Relaxed point defects in WFe7Sr8O24 (Pm-3m)

Each is one defect in a periodic cell, named by the atoms that it adds and removes. Nearby atoms may have rearranged, and its site needn't be the most stable one. Unless it was free, the lattice is the bulk crystal's, which may come from another functional.

One O vacancy (Fe14O47Sr16W2, net moment 62 μB), relaxed in r2SCAN+U:
79
Lattice="7.7737 7.7737 0 7.7737 0 7.7737 -15.5474 -15.5474 -15.5474" pbc="T T T"
Sr -9.757 -9.759 -13.535
Sr -5.785 -5.849 -13.469
O -11.658 -13.55 -11.662
O -9.769 -11.661 -11.682
O -7.782 -9.715 -11.696
O -5.823 -7.774 -11.661
Sr -5.785 -9.698 -9.852
Sr -2.021 -5.786 -9.794
O -7.657 -11.661 -9.68
O -7.784 -7.833 -9.664
O -3.874 -7.776 -9.73
W -7.756 -15.516 -7.774
O -7.512 -13.593 -7.774
O -4.004 -9.767 -7.774
O -7.512 -9.729 -7.774
W -7.756 -7.805 -7.774
Fe -3.894 -7.761 -7.774
O -5.865 -7.677 -7.774
O -1.884 -7.631 -7.774
O -3.91 -5.784 -7.774
O -1.956 -3.887 -7.774
Fe -0.133 -3.887 -7.774
O -4.031 -11.661 -5.932
O -0.01 -7.715 -5.883
O 0.117 -3.887 -5.867
O -0.01 -0.059 -5.883
O -3.874 -7.776 -5.818
Sr -2.021 -5.786 -5.754
Sr 1.988 -1.925 -5.695
O -3.884 -9.771 -3.888
Fe -3.88 -7.774 -3.887
O -1.954 -7.774 -3.887
Fe -0.01 -7.774 -3.887
O -3.884 -5.776 -3.886
O -0.008 -5.832 -3.851
O -1.996 -3.887 -3.866
Fe 0.011 -3.887 -3.878
Fe 3.872 -3.887 -3.882
O -0.008 -1.941 -3.851
O 1.95 0 -3.887
O 1.986 -3.887 -3.85
Sr 1.988 1.925 -2.079
Sr -1.983 -5.788 -2.012
Sr 1.991 -5.774 -1.982
Sr -1.983 -1.986 -2.012
Sr 1.991 -2 -1.982
Sr 5.752 -1.987 -2.02
O 3.9 0.002 -1.956
O -0.004 -3.887 -1.912
O 3.878 -3.887 -1.893
Fe 0.012 -3.887 0
O 1.888 -3.887 0
Fe 3.85 -3.887 0
O 3.864 -1.99 0
O 1.909 -0.096 0
O 5.89 -0.142 0
Fe 3.88 -0.013 0
O 7.707 1.844 0
O 3.77 1.993 0
Fe 3.997 3.887 0
O 5.873 3.887 0
O 7.707 5.93 0
O 3.878 -3.887 1.893
O 7.77 3.887 1.912
Sr 1.991 -5.774 1.982
Sr 1.991 -2 1.982
Sr 5.752 -1.987 2.02
O 3.9 0.002 1.956
Sr 5.79 1.986 2.012
O 9.759 3.887 3.85
O 3.89 -1.997 3.888
Fe 3.893 0 3.887
O 5.82 0 3.887
Fe 7.763 0 3.887
O 7.765 1.941 3.851
Fe 7.785 3.887 3.878
Fe 11.645 3.887 3.882
O 7.763 0.059 5.883
O 11.516 3.887 5.932
